Relaxed surfaces of Mo5Ta7 (P4/mmm)

Miller indices refer to the conventional cell with roughly a = 3.2 Å, c = 19.4 Å. A slab's termination, or an adsorbate's site, needn't be the most stable one. Unless it was free, the lattice is the bulk crystal's, which may come from another functional.

A (106) slab (25 Mo and 35 Ta atoms), relaxed in r2SCAN:
60
Lattice="3.2234 0 0 0 27.4445 0 0 0 24.1985" pbc="T T F"
Ta 0 11.389 7.519
Ta 1.612 18.321 7.536
Mo 1.612 0.096 7.572
Ta 0 2.374 7.637
Mo 1.612 4.635 7.56
Ta 0 6.881 7.631
Mo 1.612 9.238 7.573
Ta 1.612 13.85 7.629
Mo 0 16.161 7.566
Ta 0 20.792 7.612
Mo 1.612 22.998 7.565
Ta 0 25.265 7.639
Ta 0 0.098 9.821
Mo 1.612 2.365 9.814
Ta 0 4.639 9.822
Mo 1.612 6.916 9.804
Ta 0 9.175 9.766
Ta 1.612 11.548 9.837
Mo 0 13.825 9.781
Ta 1.612 16.09 9.764
Ta 0 18.469 9.848
Mo 1.612 20.729 9.794
Ta 0 22.992 9.831
Mo 1.612 25.269 9.814
Ta 1.612 13.792 12.048
Mo 1.612 0.093 12.096
Ta 0 2.367 12.101
Mo 1.612 4.646 12.111
Ta 0 6.892 12.056
Mo 0 11.544 12.099
Ta 0 16.196 12.142
Mo 1.612 18.442 12.088
Ta 0 20.721 12.098
Mo 1.612 22.995 12.102
Ta 0 25.266 12.099
Ta 1.612 9.295 12.151
Ta 0 0.095 14.367
Mo 1.612 2.359 14.405
Ta 0 4.619 14.351
Ta 1.612 6.998 14.434
Mo 0 9.263 14.418
Ta 1.612 11.54 14.361
Ta 0 13.913 14.433
Mo 1.612 16.171 14.395
Ta 0 18.449 14.377
Mo 1.612 20.723 14.384
Ta 0 22.99 14.377
Mo 1.612 25.263 14.385
Mo 1.612 0.09 16.633
Ta 0 2.295 16.586
Mo 0 6.926 16.632
Ta 1.612 9.237 16.57
Mo 1.612 13.849 16.625
Ta 0 16.207 16.568
Mo 1.612 18.452 16.639
Ta 0 20.713 16.561
Mo 1.612 22.992 16.626
Ta 0 25.267 16.56
Ta 1.612 4.767 16.663
Ta 0 11.699 16.679

A (110) slab (25 Mo and 35 Ta atoms), relaxed in r2SCAN:
60
Lattice="4.5586 0 0 0 19.4719 0 0 0 24.0171" pbc="T T F"
Mo 0 0 7.479
Ta 2.279 1.549 7.532
Ta 0 3.403 7.514
Mo 2.279 4.898 7.477
Mo 2.279 8.135 7.474
Mo 2.279 11.336 7.474
Mo 2.279 14.574 7.477
Ta 0 16.069 7.514
Ta 2.279 17.922 7.532
Ta 0 6.547 7.551
Ta 0 9.736 7.554
Ta 0 12.925 7.551
Mo 2.279 0 9.709
Ta 0 1.583 9.72
Ta 2.279 3.345 9.726
Mo 0 4.9 9.716
Ta 2.279 6.529 9.732
Mo 0 8.131 9.726
Ta 2.279 9.736 9.738
Mo 0 11.341 9.726
Ta 2.279 12.942 9.732
Mo 0 14.572 9.716
Ta 2.279 16.127 9.726
Ta 0 17.889 9.72
Mo 0 0 12.009
Ta 2.279 1.572 12.009
Ta 0 3.348 12.009
Mo 2.279 4.892 12.009
Ta 0 6.522 12.009
Mo 2.279 8.127 12.009
Ta 0 9.736 12.009
Mo 2.279 11.345 12.009
Ta 0 12.95 12.009
Mo 2.279 14.58 12.009
Ta 0 16.124 12.009
Ta 2.279 17.9 12.009
Mo 2.279 0 14.308
Ta 0 1.583 14.298
Ta 2.279 3.345 14.292
Mo 0 4.9 14.301
Ta 2.279 6.529 14.285
Mo 0 8.131 14.291
Ta 2.279 9.736 14.279
Mo 0 11.341 14.291
Ta 2.279 12.942 14.285
Mo 0 14.572 14.301
Ta 2.279 16.127 14.292
Ta 0 17.889 14.298
Mo 0 0 16.539
Ta 2.279 1.549 16.485
Ta 0 3.403 16.503
Mo 2.279 4.898 16.54
Ta 0 6.547 16.466
Mo 2.279 8.135 16.543
Ta 0 9.736 16.463
Mo 2.279 11.336 16.543
Ta 0 12.925 16.466
Mo 2.279 14.574 16.54
Ta 0 16.069 16.503
Ta 2.279 17.922 16.485

A (213) slab (40 Mo and 56 Ta atoms), relaxed in r2SCAN with the first 39 atoms held:
96
Lattice="7.2077 0 0 -1.4415 19.9463 0 0 0 26.8778" pbc="T T F"
Ta 1.442 5.46 11.305
Ta 5.766 12.005 11.328
Ta 2.883 18.549 11.351
Ta 6.487 0.497 11.669
Mo 3.604 7.133 11.672
Mo 0.721 13.726 11.684
Mo 1.442 2.188 12.032
Ta 5.766 8.872 12.024
Ta 2.883 15.45 12.039
Ta 3.604 3.879 12.394
Mo 0.721 10.596 12.379
Mo 5.045 17.189 12.392
Ta 5.766 5.773 12.712
Ta 2.883 12.317 12.735
Ta 0 18.862 12.758
Ta 3.604 0.809 13.076
Mo 0.721 7.445 13.079
Mo 5.045 14.039 13.091
Mo 5.766 2.5 13.439
Ta 2.883 9.184 13.431
Ta 0 15.763 13.447
Ta 0.721 4.192 13.802
Mo 5.045 10.908 13.787
Mo 2.162 17.502 13.799
Ta 2.883 6.085 14.119
Ta 0 12.63 14.143
Ta 4.325 19.174 14.166
Ta 0.721 1.122 14.483
Mo 5.045 7.758 14.486
Mo 2.162 14.351 14.499
Mo 2.883 2.813 14.846
Ta 0 9.497 14.838
Ta 4.325 16.075 14.854
Ta 5.045 4.504 15.209
Mo 2.162 11.221 15.194
Mo -0.721 17.814 15.206
Ta 0 6.398 15.527
Ta 4.325 12.942 15.55
Ta 1.442 19.487 15.573
Mo 5.164 6.164 7.666
Ta 0.005 7.844 8.016
Mo 2.148 9.599 8.312
Ta 5.107 2.921 8.4
Ta -0.026 4.827 8.534
Ta 4.24 11.275 8.702
Mo 2.141 6.48 8.85
Ta 1.458 17.86 8.782
Mo -0.783 13.052 9.002
Ta 3.602 19.82 9.014
Mo -0.089 1.536 9.208
Ta 4.343 8.223 9.224
Ta 1.347 14.765 9.385
Mo -0.705 9.987 9.548
Ta 2.091 3.228 9.613
Mo 3.508 16.576 9.554
Ta 4.334 5.137 9.893
Ta 1.429 11.708 9.939
Ta 5.746 18.216 9.946
Ta 2.142 0.166 10.232
Mo 3.588 13.421 10.245
Mo 6.511 6.821 10.289
Mo 4.302 1.876 10.593
Ta 1.464 8.579 10.631
Ta 5.705 15.12 10.627
Ta 6.496 3.579 11
Mo 3.612 10.287 10.975
Mo 0.693 16.873 10.977
Ta 5.03 1.432 15.892
Mo 2.191 8.079 15.915
Mo -0.728 14.661 15.903
Mo -0.004 3.125 16.242
Ta 4.38 9.824 16.249
Ta 1.419 16.368 16.249
Ta 2.161 4.821 16.626
Mo -0.706 11.529 16.635
Mo 3.581 18.132 16.587
Ta 4.381 6.745 16.921
Ta 1.455 13.235 16.942
Ta 5.759 19.801 16.975
Ta 2.192 1.787 17.32
Mo 6.584 8.407 17.324
Mo 3.589 14.959 17.329
Ta 1.529 10.163 17.503
Ta 5.749 16.722 17.65
Mo 4.382 3.47 17.698
Mo 3.668 11.896 17.876
Ta 6.517 5.121 17.967
Mo 0.749 18.468 18.031
Ta 1.4 7.04 18.104
Ta 5.852 13.672 18.176
Ta 4.378 0.188 18.356
Ta 6.534 2.104 18.564
Mo 0.732 15.346 18.562
Mo 1.331 3.787 18.869
Ta 2.884 17.123 18.853
Mo 4.946 18.816 19.206

A (221) slab (45 Mo and 63 Ta atoms), relaxed in r2SCAN with the first 42 atoms held:
108
Lattice="4.5586 0 0 2.2793 39.0104 0 0 0 25.0352" pbc="T T F"
Ta 4.559 32.096 10.574
Mo 2.279 33.714 10.668
Ta 4.559 35.265 10.759
Ta 2.279 37.041 10.863
Ta 4.559 1.17 11.047
Mo 4.559 38.611 10.955
Ta 2.279 2.947 11.151
Mo 4.559 4.497 11.242
Ta 2.279 6.116 11.336
Mo 4.559 7.719 11.43
Ta 2.279 9.32 11.524
Mo 4.559 10.92 11.617
Ta 2.279 12.524 11.711
Mo 4.559 14.142 11.806
Ta 2.279 15.693 11.897
Ta 4.559 17.469 12.001
Mo 2.279 19.039 12.093
Ta 4.559 20.609 12.185
Ta 2.279 22.385 12.288
Mo 4.559 23.936 12.379
Ta 2.279 25.554 12.474
Mo 4.559 27.158 12.568
Ta 2.279 28.758 12.661
Mo 4.559 30.359 12.755
Ta 2.279 31.962 12.849
Mo 4.559 33.581 12.944
Ta 2.279 35.131 13.034
Ta 4.559 36.908 13.138
Mo 2.279 38.478 13.23
Ta 2.279 1.037 13.322
Ta 4.559 2.814 13.426
Mo 2.279 4.364 13.517
Ta 4.559 5.983 13.612
Mo 2.279 7.586 13.705
Ta 4.559 9.187 13.799
Mo 2.279 10.787 13.893
Ta 4.559 12.391 13.987
Mo 2.279 14.009 14.081
Ta 4.559 15.56 14.172
Ta 2.279 17.336 14.276
Mo 4.559 18.906 14.368
Ta 2.279 20.476 14.46
Mo 2.274 19.455 7.629
Ta 4.553 17.91 7.692
Ta 4.554 20.922 7.717
Ta 2.274 22.75 7.811
Mo 4.554 24.234 7.855
Ta 2.278 25.866 8.019
Mo 4.559 27.452 8.034
Ta 2.28 29.032 8.204
Mo 4.556 30.623 8.221
Ta 2.279 32.2 8.398
Mo 4.559 33.847 8.427
Ta 2.281 35.336 8.561
Ta 4.558 37.182 8.688
Mo 2.278 38.731 8.723
Ta 2.279 1.269 8.876
Ta 4.557 3.115 8.967
Mo 2.28 4.62 9.007
Ta 4.559 6.266 9.178
Mo 2.281 7.855 9.187
Ta 4.557 9.452 9.359
Mo 2.276 11.052 9.378
Ta 4.557 12.641 9.538
Mo 2.279 14.268 9.546
Ta 4.557 15.784 9.68
Ta 2.274 17.574 9.658
Mo 4.554 19.198 9.831
Ta 2.276 20.781 9.922
Ta 4.554 22.536 10.021
Mo 2.276 24.088 10.094
Ta 4.557 25.708 10.205
Mo 2.278 27.302 10.287
Ta 4.558 28.899 10.391
Mo 2.279 30.498 10.474
Ta 4.559 22.24 14.566
Mo 2.28 23.788 14.664
Ta 4.56 25.41 14.746
Mo 2.281 27.006 14.848
Ta 4.562 28.601 14.927
Mo 2.283 30.198 15.031
Ta 4.561 31.8 15.113
Mo 2.283 33.421 15.198
Ta 2.281 36.81 15.339
Ta 4.564 35.018 15.393
Ta 4.562 0.89 15.505
Mo 4.559 38.365 15.484
Ta 2.281 2.724 15.617
Mo 4.56 4.223 15.748
Ta 2.278 5.875 15.772
Mo 4.558 7.457 15.95
Ta 2.28 9.063 15.964
Mo 4.561 10.662 16.137
Ta 2.28 12.247 16.147
Mo 4.558 13.893 16.321
Ta 2.28 15.393 16.361
Ta 4.559 17.239 16.454
Mo 2.281 18.779 16.609
Ta 4.56 20.323 16.645
Ta 2.281 22.155 16.776
Mo 4.559 23.636 16.907
Ta 2.28 25.281 16.927
Mo 4.561 26.855 17.093
Ta 2.284 28.449 17.117
Mo 4.562 30.004 17.272
Ta 2.281 31.616 17.287
Ta 2.285 34.681 17.344
Mo 4.563 33.165 17.417

A (221) slab (45 Mo and 63 Ta atoms), relaxed in r2SCAN with the first 42 atoms held:
108
Lattice="4.5586 0 0 2.2793 39.0104 0 0 0 25.0454" pbc="T T F"
Ta 4.559 22.519 10.584
Mo 2.279 24.069 10.675
Ta 4.559 25.688 10.769
Mo 2.279 27.291 10.863
Ta 4.559 28.892 10.957
Mo 2.279 30.492 11.05
Ta 4.559 32.096 11.144
Mo 2.279 33.714 11.239
Ta 4.559 35.265 11.33
Ta 2.279 37.041 11.434
Mo 4.559 38.611 11.526
Ta 4.559 1.17 11.617
Ta 2.279 2.947 11.721
Mo 4.559 4.497 11.812
Ta 2.279 6.116 11.907
Mo 4.559 7.719 12.001
Ta 2.279 9.32 12.094
Mo 4.559 10.92 12.188
Ta 2.279 12.524 12.282
Mo 4.559 14.142 12.377
Ta 2.279 15.693 12.467
Ta 4.559 17.469 12.571
Mo 2.279 19.039 12.663
Ta 4.559 20.609 12.755
Ta 2.279 22.385 12.859
Mo 4.559 23.936 12.95
Ta 2.279 25.554 13.045
Mo 4.559 27.158 13.138
Ta 2.279 28.758 13.232
Mo 4.559 30.359 13.326
Ta 2.279 31.962 13.42
Mo 4.559 33.581 13.514
Ta 2.279 35.131 13.605
Ta 4.559 36.908 13.709
Mo 2.279 38.478 13.801
Ta 2.279 1.037 13.893
Ta 4.559 2.814 13.997
Mo 2.279 4.364 14.088
Ta 4.559 5.983 14.182
Mo 2.279 7.586 14.276
Ta 4.559 9.187 14.37
Mo 2.279 10.787 14.464
Mo 4.56 8.153 7.699
Ta 2.278 9.713 7.672
Mo 4.557 11.229 7.7
Ta 2.278 12.841 7.833
Mo 4.554 14.46 7.852
Ta 2.28 15.947 7.983
Ta 4.56 17.781 8.106
Mo 2.278 19.323 8.139
Ta 4.557 20.857 8.284
Ta 2.278 22.699 8.382
Mo 4.559 24.191 8.429
Ta 2.28 25.834 8.604
Mo 4.559 27.421 8.615
Ta 2.279 29.011 8.787
Mo 4.556 30.618 8.802
Ta 2.279 32.193 8.982
Mo 4.559 33.842 9.007
Ta 2.282 35.344 9.139
Ta 4.559 37.186 9.269
Mo 2.278 38.738 9.305
Ta 2.281 1.279 9.45
Ta 4.559 3.109 9.531
Mo 2.278 4.615 9.568
Mo 2.277 7.834 9.631
Ta 4.556 6.24 9.694
Ta 4.558 9.47 9.863
Mo 2.278 11.067 9.913
Ta 4.557 12.675 10.009
Mo 2.277 14.295 10.095
Ta 4.558 15.847 10.189
Ta 2.278 17.603 10.292
Mo 4.558 19.183 10.374
Ta 2.279 20.76 10.471
Ta 4.559 12.379 14.553
Mo 2.28 14.004 14.662
Ta 4.559 15.554 14.743
Ta 2.279 17.308 14.854
Mo 4.561 18.885 14.952
Ta 2.282 20.466 15.034
Ta 4.56 22.227 15.124
Mo 2.282 23.791 15.207
Ta 4.56 25.46 15.334
Mo 2.28 27.054 15.409
Ta 4.558 28.647 15.424
Mo 2.282 30.226 15.567
Ta 4.559 31.815 15.58
Mo 2.281 33.455 15.744
Ta 4.556 34.96 15.785
Ta 2.278 36.805 15.877
Mo 4.559 38.353 16.03
Ta 4.56 0.897 16.063
Ta 2.278 2.735 16.191
Mo 4.559 4.231 16.325
Ta 2.278 5.883 16.349
Mo 4.559 7.46 16.522
Ta 2.28 9.063 16.542
Mo 4.559 10.654 16.711
Ta 2.279 12.241 16.734
Mo 4.559 13.881 16.907
Ta 2.28 15.358 16.957
Ta 4.558 17.194 17.044
Mo 2.283 18.737 17.184
Ta 4.56 20.26 17.21
Ta 2.282 22.119 17.333
Ta 2.28 25.13 17.337
Mo 4.561 23.582 17.398

A (111) slab (25 Mo and 35 Ta atoms), relaxed in r2SCAN with the first 22 atoms held:
60
Lattice="4.5586 0 0 2.2793 19.6048 0 0 0 26.0122" pbc="T T F"
Ta 2.279 8.875 11.029
Mo 4.559 10.467 11.215
Ta 2.279 12.063 11.402
Mo 4.559 13.673 11.59
Ta 2.279 15.215 11.771
Ta 4.559 16.983 11.978
Mo 2.279 18.545 12.16
Ta 2.279 0.502 12.343
Ta 4.559 2.269 12.55
Mo 2.279 3.812 12.731
Ta 4.559 5.422 12.919
Mo 2.279 7.017 13.106
Ta 4.559 8.61 13.292
Mo 2.279 10.203 13.479
Ta 4.559 11.798 13.665
Mo 2.279 13.408 13.854
Ta 4.559 14.951 14.035
Ta 2.279 16.718 14.241
Mo 4.559 18.28 14.424
Ta 4.559 0.237 14.607
Ta 2.279 2.004 14.814
Mo 4.559 3.547 14.995
Ta 4.558 17.662 7.7
Mo 2.279 19.215 7.727
Ta 2.279 1.067 7.901
Ta 4.558 2.887 8.1
Mo 2.279 4.369 8.229
Ta 4.558 5.987 8.491
Mo 2.28 7.57 8.599
Ta 4.559 9.144 8.859
Mo 2.28 10.726 8.975
Ta 4.559 12.298 9.227
Mo 2.279 13.916 9.331
Ta 4.558 15.421 9.555
Ta 2.278 17.209 9.639
Mo 4.558 18.829 9.909
Ta 4.558 0.796 10.094
Ta 2.279 2.546 10.294
Mo 4.558 4.091 10.456
Ta 2.279 5.702 10.661
Mo 4.558 7.289 10.835
Ta 2.28 5.154 15.178
Mo 4.559 6.742 15.373
Ta 2.279 8.329 15.546
Mo 4.559 9.918 15.742
Ta 2.28 11.515 15.918
Mo 4.558 13.126 16.1
Ta 2.279 14.715 16.383
Ta 4.559 16.508 16.44
Mo 2.279 18.05 16.684
Ta 4.559 19.575 16.795
Ta 4.558 1.781 17.011
Mo 2.279 3.255 17.23
Ta 4.559 4.895 17.346
Mo 2.28 6.46 17.605
Ta 4.558 8.046 17.722
Mo 2.28 9.593 17.969
Ta 4.559 11.204 18.075
Mo 2.279 12.741 18.294
Ta 4.557 14.265 18.313

A (001) slab (5 Mo and 7 Ta atoms), relaxed in r2SCAN with the first 6 atoms held:
12
Lattice="3.2234 0 0 0 3.2234 0 0 0 32.5922" pbc="T T F"
Ta 0 0 12.374
Mo 1.612 1.612 13.928
Ta 0 0 15.549
Mo 1.612 1.612 17.155
Ta 0 0 18.758
Mo 1.612 1.612 20.362
Ta 1.612 1.612 7.573
Mo 0 0 8.97
Ta 1.612 1.612 10.596
Ta 0 0 21.948
Mo 1.612 1.612 23.629
Ta 0 0 25.011

A (102) slab (20 Mo and 28 Ta atoms), relaxed in r2SCAN with the first 16 atoms held:
48
Lattice="3.2234 0 0 0 20.5113 0 0 0 26.1431" pbc="T T F"
Mo 1.612 5.188 11.548
Ta 0 10.263 11.531
Ta 0 0.143 11.575
Ta 1.612 15.473 11.558
Ta 0 13.277 12.528
Ta 1.612 18.458 12.546
Ta 0 3.156 12.573
Mo 1.612 8.232 12.556
Mo 1.612 1.111 13.594
Ta 0 6.203 13.582
Mo 1.612 11.296 13.57
Mo 0 16.459 13.582
Mo 1.612 4.174 14.608
Ta 0 9.25 14.591
Ta 1.612 14.46 14.618
Ta 0 19.641 14.635
Mo 1.612 3.117 7.639
Mo 0 18.509 7.637
Ta 0 8.116 7.684
Mo 1.612 13.354 7.657
Ta 0 1.247 8.42
Ta 1.612 16.589 8.423
Mo 1.612 6.202 8.471
Ta 0 11.351 8.498
Ta 0 14.324 9.436
Ta 0 4.153 9.527
Mo 1.612 9.228 9.453
Ta 1.612 19.494 9.464
Mo 1.612 2.122 10.505
Mo 1.612 12.311 10.497
Mo 0 17.482 10.485
Ta 0 7.21 10.558
Ta 0 2.151 15.598
Mo 1.612 7.23 15.634
Ta 0 12.273 15.591
Ta 1.612 17.462 15.596
Ta 0 5.191 16.634
Mo 1.612 0.123 16.702
Mo 1.612 10.277 16.693
Mo 0 15.448 16.688
Mo 1.612 3.157 17.696
Ta 0 8.123 17.671
Ta 1.612 13.385 17.675
Ta 0 18.612 17.679
Ta 0 1.245 18.487
Mo 1.612 6.175 18.497
Ta 0 11.215 18.473
Ta 1.612 16.426 18.463

A (113) slab (25 Mo and 35 Ta atoms), relaxed in r2SCAN with the first 24 atoms held:
60
Lattice="4.5586 0 0 2.2793 20.6376 0 0 0 26.1485" pbc="T T F"
Ta 2.279 3.892 11.219
Ta 4.559 10.704 11.195
Mo 2.279 17.617 11.207
Mo 2.279 12.233 11.732
Ta 4.559 19.1 11.728
Mo 4.559 5.408 11.751
Ta 4.559 13.699 12.247
Ta 4.559 0.142 12.318
Ta 2.279 6.92 12.282
Mo 2.279 1.607 12.832
Mo 4.559 8.433 12.814
Ta 2.279 15.378 12.837
Ta 2.279 9.949 13.346
Ta 4.559 3.137 13.369
Mo 4.559 16.862 13.358
Mo 2.279 4.652 13.902
Mo 4.559 11.478 13.883
Ta 2.279 18.345 13.879
Ta 4.559 6.165 14.433
Ta 2.279 12.944 14.397
Ta 4.559 20.024 14.468
Mo 4.559 0.852 14.983
Mo 2.279 7.678 14.964
Ta 4.559 14.623 14.987
Mo 4.559 7.028 7.736
Ta 2.279 8.524 8.118
Ta 4.559 1.713 8.269
Mo 2.279 3.193 8.62
Mo 4.559 9.951 8.575
Ta 2.279 16.934 8.796
Ta 4.559 4.629 9.137
Ta 2.279 11.473 9.134
Mo 4.559 18.432 9.128
Mo 2.279 6.202 9.487
Mo 4.559 12.987 9.58
Ta 2.279 19.817 9.642
Ta 2.279 0.901 10.089
Ta 2.279 14.393 10.141
Ta 4.559 7.681 10.18
Ta 4.559 16.105 10.608
Mo 4.559 2.362 10.684
Mo 2.279 9.196 10.659
Ta 2.279 2.411 15.546
Ta 4.559 9.185 15.486
Mo 2.279 16.109 15.498
Mo 4.559 3.926 16.048
Mo 2.279 10.711 16.016
Ta 4.559 17.596 16.103
Ta 2.279 5.435 16.518
Ta 2.279 19.319 16.565
Ta 4.559 12.177 16.654
Mo 2.279 0.083 17.053
Mo 4.559 6.877 17.065
Ta 2.279 13.898 17.075
Ta 4.559 1.582 17.4
Ta 2.279 8.425 17.533
Mo 4.559 15.281 17.581
Ta 2.279 16.771 17.914
Mo 4.559 9.864 18.087
Ta 2.279 11.332 18.437

A (103) slab (40 Mo and 56 Ta atoms), relaxed in r2SCAN:
96
Lattice="3.2234 0 0 0 43.4818 0 0 0 26.4479" pbc="T T F"
Ta 0 1.467 7.717
Ta 0 8.631 7.683
Ta 0 23.25 7.763
Mo 1.612 6.607 8.182
Ta 1.612 42.712 8.243
Mo 1.612 13.785 8.34
Ta 1.612 21.009 8.294
Mo 1.612 28.351 8.386
Mo 1.612 35.48 8.403
Ta 0 4.495 8.897
Ta 0 11.688 8.895
Mo 0 18.957 8.909
Ta 0 26.284 8.934
Mo 0 40.657 8.879
Ta 0 33.347 8.981
Ta 1.612 38.596 9.549
Mo 1.612 2.241 9.574
Mo 1.612 9.446 9.582
Ta 1.612 16.894 9.56
Mo 1.612 24.013 9.621
Mo 1.612 31.201 9.571
Ta 0 14.509 10.23
Ta 0 36.215 10.269
Ta 0 0.091 10.407
Ta 0 7.274 10.372
Ta 0 29.061 10.365
Ta 0 21.857 10.457
Mo 1.612 5.118 11.025
Mo 1.612 12.355 11.005
Ta 1.612 19.571 11.109
Mo 1.612 26.898 11.065
Mo 1.612 34.061 11.058
Ta 1.612 41.29 11.068
Mo 0 17.473 11.749
Mo 0 39.196 11.736
Ta 0 2.984 11.767
Ta 0 10.161 11.769
Ta 0 24.743 11.834
Ta 0 31.903 11.803
Mo 1.612 0.798 12.5
Mo 1.612 8.001 12.495
Ta 1.612 15.347 12.489
Mo 1.612 22.56 12.548
Mo 1.612 29.786 12.522
Ta 1.612 37.078 12.515
Ta 0 13.025 13.119
Ta 0 5.827 13.208
Ta 0 27.618 13.24
Ta 0 34.769 13.175
Ta 0 20.421 13.328
Ta 0 42.158 13.273
Mo 1.612 3.66 13.926
Mo 1.612 10.886 13.9
Mo 1.612 32.647 13.948
Ta 1.612 39.849 13.933
Ta 1.612 18.099 13.958
Mo 1.612 25.444 13.953
Ta 0 1.543 14.645
Ta 0 8.703 14.614
Mo 0 15.972 14.698
Ta 0 23.285 14.679
Ta 0 30.461 14.681
Mo 0 37.732 14.712
Ta 1.612 13.875 15.339
Mo 1.612 6.547 15.383
Mo 1.612 21.09 15.443
Mo 1.612 28.328 15.423
Ta 1.612 35.638 15.38
Mo 1.612 42.866 15.39
Ta 0 11.589 15.991
Ta 0 33.355 16.041
Ta 0 4.385 16.083
Ta 0 26.172 16.076
Ta 0 18.937 16.218
Ta 0 40.713 16.178
Mo 1.612 9.432 16.827
Mo 1.612 2.244 16.877
Ta 1.612 16.551 16.888
Mo 1.612 24 16.866
Mo 1.612 31.205 16.874
Ta 1.612 38.331 16.899
Ta 0 0.098 17.467
Ta 0 7.161 17.514
Mo 0 14.488 17.539
Ta 0 21.758 17.553
Ta 0 28.951 17.551
Mo 0 36.27 17.569
Mo 1.612 41.447 18.045
Mo 1.612 5.095 18.062
Mo 1.612 19.661 18.107
Ta 1.612 12.436 18.153
Ta 1.612 34.216 18.205
Mo 1.612 26.838 18.266
Ta 0 10.196 18.684
Ta 0 31.979 18.731
Ta 0 24.815 18.765
